Relaxed surfaces of MgIrGe (Pnma)

Miller indices refer to the conventional cell with roughly a = 6.3 Å, b = 4.0 Å, c = 7.2 Å. A slab's termination, or an adsorbate's site, needn't be the most stable one. Unless it was free, the lattice is the bulk crystal's, which may come from another functional.

A (101) slab (8 Ge, 8 Ir and 8 Mg atoms), relaxed in RPBE:
24
Lattice="4.1789 0 0 0 9.9173 0 0 0 22.6736" pbc="T T F"
Ge 1.045 9.819 7.109
Mg 1.045 6.986 7.428
Mg 3.134 2.072 7.499
Ir 3.134 4.876 8.095
Ge 1.045 3.716 8.294
Ir 3.134 9.219 8.285
Ir 1.045 1.374 9.291
Ge 3.134 7.002 9.376
Ir 1.045 5.825 9.978
Ge 3.134 0.64 10.451
Mg 3.134 3.597 10.475
Mg 1.045 8.629 10.495
Mg 1.045 1.753 12.199
Ge 1.045 4.71 12.223
Mg 3.134 6.638 12.178
Ir 3.134 9.443 12.696
Ge 1.045 8.266 13.297
Ir 3.134 3.976 13.382
Ge 3.134 1.635 14.38
Ir 1.045 6.048 14.389
Ir 1.045 0.475 14.578
Mg 1.045 3.278 15.175
Mg 3.134 8.281 15.245
Ge 3.134 5.449 15.565

A (101) slab with H added as an adsorbate (16 Ge, 1 H, 16 Ir and 16 Mg atoms), relaxed in RPBE with the first 28 atoms held:
49
Lattice="8.3579 0 0 0 9.9173 0 0 0 22.6736" pbc="T T F"
Ge 1.045 9.819 5.859
Ge 5.224 9.819 5.859
Mg 3.134 2.072 6.249
Mg 7.313 2.072 6.249
Mg 1.045 6.986 6.178
Mg 5.224 6.986 6.178
Ir 3.134 4.876 6.845
Ir 7.313 4.876 6.845
Ge 1.045 3.716 7.044
Ge 5.224 3.716 7.044
Ir 3.134 9.219 7.035
Ir 7.313 9.219 7.035
Ir 1.045 1.374 8.041
Ir 5.224 1.374 8.041
Ge 3.134 7.002 8.126
Ge 7.313 7.002 8.126
Ir 1.045 5.825 8.728
Ir 5.224 5.825 8.728
Ge 3.134 0.64 9.201
Ge 7.313 0.64 9.201
Mg 3.134 3.597 9.225
Mg 7.313 3.597 9.225
Mg 1.045 8.629 9.245
Mg 5.224 8.629 9.245
Mg 3.134 6.638 10.928
Mg 7.313 6.638 10.928
Ge 1.045 4.71 10.973
Ge 5.224 4.71 10.973
Mg 1.045 1.738 10.929
Mg 5.223 1.747 10.913
Ir 3.105 9.449 11.445
Ir 7.342 9.449 11.445
Ge 5.224 8.262 12.036
Ir 3.135 3.979 12.148
Ir 7.312 3.98 12.148
Ge 1.045 8.257 12.067
Ge 3.148 1.611 13.014
Ge 7.3 1.611 13.013
Ir 1.045 6.043 13.148
Ir 5.223 6.037 13.151
Ir 5.224 0.463 13.307
Ir 1.045 0.475 13.463
Mg 5.224 3.248 13.933
Mg 1.045 3.276 13.873
Mg 3.155 8.279 14.004
Mg 7.293 8.282 14.005
Ge 3.132 5.438 14.331
Ge 7.314 5.44 14.33
H 1.042 0.957 15.024

A (101) slab with OH added as an adsorbate (16 Ge, 1 H, 16 Ir, 16 Mg and 1 O atoms), relaxed in RPBE with the first 28 atoms held:
50
Lattice="8.3579 0 0 0 9.9173 0 0 0 22.6736" pbc="T T F"
Ge 1.045 9.819 5.859
Ge 5.224 9.819 5.859
Mg 3.134 2.072 6.249
Mg 7.313 2.072 6.249
Mg 1.045 6.986 6.178
Mg 5.224 6.986 6.178
Ir 3.134 4.876 6.845
Ir 7.313 4.876 6.845
Ge 1.045 3.716 7.044
Ge 5.224 3.716 7.044
Ir 3.134 9.219 7.035
Ir 7.313 9.219 7.035
Ir 1.045 1.374 8.041
Ir 5.224 1.374 8.041
Ge 3.134 7.002 8.126
Ge 7.313 7.002 8.126
Ir 1.045 5.825 8.728
Ir 5.224 5.825 8.728
Ge 3.134 0.64 9.201
Ge 7.313 0.64 9.201
Mg 3.134 3.597 9.225
Mg 7.313 3.597 9.225
Mg 1.045 8.629 9.245
Mg 5.224 8.629 9.245
Mg 3.134 6.638 10.928
Mg 7.313 6.638 10.928
Ge 1.045 4.71 10.973
Ge 5.224 4.71 10.973
Mg 1.074 1.779 10.921
Mg 5.217 1.771 10.928
Ir 3.182 9.43 11.477
Ir 7.35 9.469 11.451
Ir 3.12 3.97 12.109
Ge 1.071 8.288 12.072
Ge 5.318 8.272 12.131
Ir 7.313 4.01 12.153
Ge 3.142 1.668 13.134
Ge 7.322 1.666 13.122
Ir 1.025 6.035 13.127
Ir 5.078 6.02 13.114
Ir 1.048 0.526 13.302
Ir 5.223 0.534 13.292
Mg 1.027 3.302 13.939
Mg 5.233 3.308 13.919
Ge 7.215 5.704 14.197
Mg 3.521 8.313 14.233
Ge 3.057 5.383 14.352
Mg 0.598 8.181 14.833
O 2.297 8.431 15.827
H 2.395 9.273 16.301

A (101) slab with OH added as an adsorbate (16 Ge, 1 H, 16 Ir, 16 Mg and 1 O atoms), relaxed in RPBE with the first 28 atoms held:
50
Lattice="8.3579 0 0 0 9.9173 0 0 0 22.6736" pbc="T T F"
Ge 1.045 9.819 5.859
Ge 5.224 9.819 5.859
Mg 3.134 2.072 6.249
Mg 7.313 2.072 6.249
Mg 1.045 6.986 6.178
Mg 5.224 6.986 6.178
Ir 3.134 4.876 6.845
Ir 7.313 4.876 6.845
Ge 1.045 3.716 7.044
Ge 5.224 3.716 7.044
Ir 3.134 9.219 7.035
Ir 7.313 9.219 7.035
Ir 1.045 1.374 8.041
Ir 5.224 1.374 8.041
Ge 3.134 7.002 8.126
Ge 7.313 7.002 8.126
Ir 1.045 5.825 8.728
Ir 5.224 5.825 8.728
Ge 3.134 0.64 9.201
Ge 7.313 0.64 9.201
Mg 3.134 3.597 9.225
Mg 7.313 3.597 9.225
Mg 1.045 8.629 9.245
Mg 5.224 8.629 9.245
Mg 3.134 6.638 10.928
Mg 7.313 6.638 10.928
Ge 1.045 4.71 10.973
Ge 5.224 4.71 10.973
Mg 1.022 1.767 10.907
Mg 5.243 1.762 10.913
Ir 3.136 9.442 11.468
Ir 7.306 9.426 11.458
Ir 3.134 3.99 12.075
Ir 7.315 3.981 12.103
Ge 5.182 8.249 12.149
Ge 1.084 8.259 12.133
Ge 3.13 1.699 13.031
Ge 7.302 1.676 13.117
Ir 0.995 5.994 13.135
Ir 5.288 5.98 13.144
Ir 1.032 0.535 13.292
Ir 5.219 0.526 13.303
Mg 1.074 3.307 13.93
Mg 5.186 3.304 13.933
Mg 7.328 8.175 13.951
Ge 3.136 6.029 14.235
Ge 7.325 5.371 14.389
Mg 3.085 9.23 14.574
O 3.204 7.606 15.694
H 4.077 7.481 16.104

A (101) slab (16 Ge, 16 Ir and 16 Mg atoms), relaxed in RPBE with the first 28 atoms held:
48
Lattice="8.3579 0 0 0 9.9173 0 0 0 22.6736" pbc="T T F"
Ge 1.045 9.819 5.859
Ge 5.224 9.819 5.859
Mg 3.134 2.072 6.249
Mg 7.313 2.072 6.249
Mg 1.045 6.986 6.178
Mg 5.224 6.986 6.178
Ir 3.134 4.876 6.845
Ir 7.313 4.876 6.845
Ge 1.045 3.716 7.044
Ge 5.224 3.716 7.044
Ir 3.134 9.219 7.035
Ir 7.313 9.219 7.035
Ir 1.045 1.374 8.041
Ir 5.224 1.374 8.041
Ge 3.134 7.002 8.126
Ge 7.313 7.002 8.126
Ir 1.045 5.825 8.728
Ir 5.224 5.825 8.728
Ge 3.134 0.64 9.201
Ge 7.313 0.64 9.201
Mg 3.134 3.597 9.225
Mg 7.313 3.597 9.225
Mg 1.045 8.629 9.245
Mg 5.224 8.629 9.245
Mg 3.134 6.638 10.928
Mg 7.313 6.638 10.928
Ge 1.045 4.71 10.973
Ge 5.224 4.71 10.973
Mg 1.048 1.747 10.945
Mg 5.224 1.748 10.947
Ir 3.139 9.442 11.44
Ir 7.314 9.443 11.439
Ge 1.046 8.271 12.047
Ir 3.134 3.981 12.139
Ir 7.312 3.984 12.143
Ge 5.227 8.268 12.057
Ge 3.134 1.637 13.13
Ge 7.315 1.639 13.13
Ir 1.043 6.05 13.139
Ir 5.213 6.046 13.137
Ir 1.045 0.476 13.325
Ir 5.225 0.478 13.328
Mg 1.045 3.281 13.922
Mg 5.223 3.277 13.923
Mg 3.13 8.29 13.992
Mg 7.328 8.32 14.002
Ge 3.128 5.459 14.316
Ge 7.305 5.479 14.305
